Relaxed structures from a DFT study of the reaction F* + H* → HF(g) (recombinative desorption) at the two atoms of one dimer (Si-F and Si-H) on otherwise H-covered Si(001)-2×1

They can include metastable forms, forms that only their symmetry keeps from distorting, and reference structures, such as a clean host or a free molecule. Many lattices were held, and may come from another functional. Learned potentials proposed many of the starting structures, and made any amorphous part.

A slab (1 F, 47 H and 112 Si atoms), relaxed in r2SCAN+rVV10 with the first 64 atoms held:
160
Lattice="15.3748 0 0 0 15.3748 0 0 0 25" pbc="T T F"
H 1.922 0.789 6
H 5.766 0.789 6
H 9.609 0.789 6
H 13.453 0.789 6
H 1.922 3.055 6
H 5.766 3.055 6
H 9.609 3.055 6
H 13.453 3.055 6
H 1.922 4.633 6
H 5.766 4.633 6
H 9.609 4.633 6
H 13.453 4.633 6
H 1.922 6.899 6
H 5.766 6.899 6
H 9.609 6.899 6
H 13.453 6.899 6
H 1.922 8.476 6
H 5.766 8.476 6
H 9.609 8.476 6
H 13.453 8.476 6
H 1.922 10.742 6
H 5.766 10.742 6
H 9.609 10.742 6
H 13.453 10.742 6
H 1.922 12.32 6
H 5.766 12.32 6
H 9.609 12.32 6
H 13.453 12.32 6
H 1.922 14.586 6
H 5.766 14.586 6
H 9.609 14.586 6
H 13.453 14.586 6
Si 1.922 1.922 6.968
Si 5.766 1.922 6.968
Si 9.609 1.922 6.968
Si 13.453 1.922 6.968
Si 1.922 5.766 6.968
Si 5.766 5.766 6.968
Si 9.609 5.766 6.968
Si 13.453 5.766 6.968
Si 1.922 9.609 6.968
Si 5.766 9.609 6.968
Si 9.609 9.609 6.968
Si 13.453 9.609 6.968
Si 1.922 13.453 6.968
Si 5.766 13.453 6.968
Si 9.609 13.453 6.968
Si 13.453 13.453 6.968
Si 0 1.922 8.327
Si 3.844 1.922 8.327
Si 7.687 1.922 8.327
Si 11.531 1.922 8.327
Si 0 5.766 8.327
Si 3.844 5.766 8.327
Si 7.687 5.766 8.327
Si 11.531 5.766 8.327
Si 0 9.609 8.327
Si 3.844 9.609 8.327
Si 7.687 9.609 8.327
Si 11.531 9.609 8.327
Si 0 13.453 8.327
Si 3.844 13.453 8.327
Si 7.687 13.453 8.327
Si 11.531 13.453 8.327
Si 3.876 0 9.682
Si 7.654 0 9.682
Si 11.564 0 9.682
Si 15.342 0 9.682
Si 3.875 3.843 9.681
Si 7.654 3.844 9.683
Si 11.562 3.844 9.683
Si 15.342 3.843 9.681
Si 3.876 7.687 9.682
Si 7.655 7.687 9.682
Si 11.565 7.687 9.682
Si 15.342 7.687 9.682
Si 3.875 11.532 9.681
Si 7.654 11.531 9.683
Si 11.562 11.53 9.683
Si 15.342 11.531 9.681
Si 1.922 0 10.954
Si 9.609 0 10.954
Si 1.921 3.843 10.954
Si 9.607 3.847 10.957
Si 1.922 7.687 10.954
Si 9.61 7.687 10.953
Si 1.921 11.531 10.954
Si 9.607 11.528 10.957
Si 5.765 0 11.123
Si 13.452 0 11.122
Si 5.763 3.842 11.12
Si 13.453 3.843 11.121
Si 5.765 7.687 11.121
Si 13.454 7.687 11.122
Si 5.763 11.532 11.12
Si 13.453 11.531 11.121
Si 1.921 1.922 12.268
Si 9.608 1.922 12.268
Si 1.923 5.765 12.267
Si 9.613 5.771 12.273
Si 1.923 9.61 12.267
Si 9.613 9.604 12.273
Si 1.921 13.453 12.268
Si 9.608 13.452 12.268
Si 5.764 1.922 12.523
Si 13.452 1.922 12.522
Si 5.76 5.763 12.519
Si 13.456 5.764 12.521
Si 5.76 9.611 12.519
Si 13.456 9.611 12.521
Si 5.763 13.452 12.523
Si 13.452 13.453 12.522
Si 0.109 1.922 13.76
Si 3.732 1.922 13.762
Si 7.796 1.922 13.76
Si 11.421 1.922 13.761
Si 0.111 5.765 13.759
Si 3.732 5.765 13.762
Si 7.788 5.759 13.76
Si 11.43 5.766 13.763
Si 0.111 9.609 13.759
Si 3.732 9.61 13.762
Si 7.788 9.615 13.76
Si 11.43 9.609 13.763
Si 0.109 13.453 13.76
Si 3.732 13.453 13.762
Si 7.796 13.452 13.76
Si 11.42 13.453 13.761
Si 0.715 0 14.978
Si 3.123 0 14.979
Si 8.403 0 14.978
Si 10.811 0 14.979
Si 0.716 3.843 14.978
Si 3.123 3.844 14.98
Si 8.407 3.842 14.98
Si 10.814 3.845 14.979
Si 0.718 7.687 14.977
Si 3.126 7.687 14.98
Si 8.418 7.688 14.955
Si 10.83 7.688 14.978
Si 0.716 11.531 14.978
Si 3.123 11.531 14.98
Si 8.407 11.532 14.98
Si 10.814 11.53 14.979
H 0.181 0 16.372
H 3.656 0 16.373
H 7.87 0 16.372
H 11.345 0.001 16.372
H 0.181 3.844 16.372
H 3.657 3.844 16.373
H 7.873 3.842 16.373
H 11.348 3.844 16.373
H 0.184 7.687 16.371
H 3.66 7.687 16.373
H 11.336 7.688 16.382
H 0.181 11.53 16.371
H 3.657 11.531 16.373
H 7.873 11.531 16.373
H 11.348 11.531 16.373
F 7.849 7.687 16.468

A slab (1 F, 47 H and 112 Si atoms), relaxed in r2SCAN+rVV10 with the first 64 atoms held:
160
Lattice="15.3748 0 0 0 15.3748 0 0 0 25" pbc="T T F"
H 1.922 0.789 6
H 5.766 0.789 6
H 9.609 0.789 6
H 13.453 0.789 6
H 1.922 3.055 6
H 5.766 3.055 6
H 9.609 3.055 6
H 13.453 3.055 6
H 1.922 4.633 6
H 5.766 4.633 6
H 9.609 4.633 6
H 13.453 4.633 6
H 1.922 6.899 6
H 5.766 6.899 6
H 9.609 6.899 6
H 13.453 6.899 6
H 1.922 8.476 6
H 5.766 8.476 6
H 9.609 8.476 6
H 13.453 8.476 6
H 1.922 10.742 6
H 5.766 10.742 6
H 9.609 10.742 6
H 13.453 10.742 6
H 1.922 12.32 6
H 5.766 12.32 6
H 9.609 12.32 6
H 13.453 12.32 6
H 1.922 14.586 6
H 5.766 14.586 6
H 9.609 14.586 6
H 13.453 14.586 6
Si 1.922 1.922 6.968
Si 5.766 1.922 6.968
Si 9.609 1.922 6.968
Si 13.453 1.922 6.968
Si 1.922 5.766 6.968
Si 5.766 5.766 6.968
Si 9.609 5.766 6.968
Si 13.453 5.766 6.968
Si 1.922 9.609 6.968
Si 5.766 9.609 6.968
Si 9.609 9.609 6.968
Si 13.453 9.609 6.968
Si 1.922 13.453 6.968
Si 5.766 13.453 6.968
Si 9.609 13.453 6.968
Si 13.453 13.453 6.968
Si 0 1.922 8.327
Si 3.844 1.922 8.327
Si 7.687 1.922 8.327
Si 11.531 1.922 8.327
Si 0 5.766 8.327
Si 3.844 5.766 8.327
Si 7.687 5.766 8.327
Si 11.531 5.766 8.327
Si 0 9.609 8.327
Si 3.844 9.609 8.327
Si 7.687 9.609 8.327
Si 11.531 9.609 8.327
Si 0 13.453 8.327
Si 3.844 13.453 8.327
Si 7.687 13.453 8.327
Si 11.531 13.453 8.327
Si 3.879 0 9.684
Si 7.656 0 9.683
Si 11.565 0 9.682
Si 15.345 0 9.681
Si 3.873 3.843 9.681
Si 7.649 3.842 9.677
Si 11.565 3.844 9.681
Si 15.339 3.844 9.683
Si 3.877 7.688 9.683
Si 7.663 7.688 9.687
Si 11.569 7.688 9.685
Si 15.341 7.688 9.683
Si 3.873 11.531 9.681
Si 7.647 11.533 9.677
Si 11.564 11.531 9.681
Si 15.338 11.53 9.684
Si 9.603 3.834 10.941
Si 9.601 11.543 10.939
Si 1.924 -0.001 10.954
Si 9.611 -0.001 10.955
Si 1.92 3.843 10.954
Si 1.922 7.688 10.955
Si 9.618 7.691 10.966
Si 1.919 11.531 10.954
Si 5.769 -0.001 11.126
Si 5.762 3.838 11.119
Si 13.451 3.846 11.127
Si 5.771 7.689 11.122
Si 13.456 7.688 11.13
Si 5.762 11.536 11.12
Si 13.45 11.526 11.128
Si 13.456 15.373 11.119
Si 1.925 1.921 12.268
Si 9.615 1.921 12.266
Si 1.923 5.765 12.267
Si 9.645 5.753 12.265
Si 1.921 9.61 12.269
Si 9.639 9.628 12.268
Si 1.925 13.452 12.268
Si 9.614 13.452 12.267
Si 5.768 1.922 12.528
Si 13.457 1.919 12.519
Si 5.756 5.763 12.515
Si 13.451 5.767 12.534
Si 5.758 9.613 12.52
Si 13.445 9.607 12.537
Si 5.771 13.451 12.53
Si 13.455 13.453 12.52
Si 0.112 1.921 13.759
Si 3.735 1.921 13.763
Si 7.805 1.919 13.762
Si 11.43 1.916 13.757
Si 7.787 5.71 13.752
Si 0.112 5.766 13.762
Si 3.732 5.764 13.764
Si 11.427 5.792 13.789
Si 0.109 9.608 13.762
Si 3.731 9.611 13.765
Si 11.419 9.577 13.792
Si 7.787 9.67 13.764
Si 7.808 13.444 13.765
Si 11.427 13.444 13.757
Si 0.111 13.452 13.758
Si 3.736 13.452 13.763
Si 8.736 7.688 14.515
Si 0.717 -0.001 14.977
Si 3.124 -0.001 14.98
Si 0.716 3.843 14.978
Si 3.124 3.842 14.981
Si 8.45 3.823 14.993
Si 10.854 3.842 14.979
Si 0.72 7.687 14.98
Si 3.126 7.688 14.98
Si 0.716 11.531 14.979
Si 3.123 11.533 14.982
Si 10.852 11.526 14.996
Si 8.448 11.551 15.018
Si 8.414 15.37 14.977
Si 10.821 15.368 14.972
Si 10.958 7.679 15.146
H 0.182 -0.001 16.371
H 3.658 0 16.374
H 0.184 3.842 16.372
H 3.659 3.844 16.374
H 11.371 3.827 16.379
H 7.9 3.852 16.378
H 0.192 7.685 16.375
H 3.66 7.686 16.373
H 0.182 11.532 16.373
H 3.658 11.531 16.375
H 7.877 11.54 16.392
H 11.393 11.556 16.384
H 7.88 15.373 16.371
H 11.355 15.373 16.366
H 10.119 8.749 17.101
F 9.617 9.418 17.537
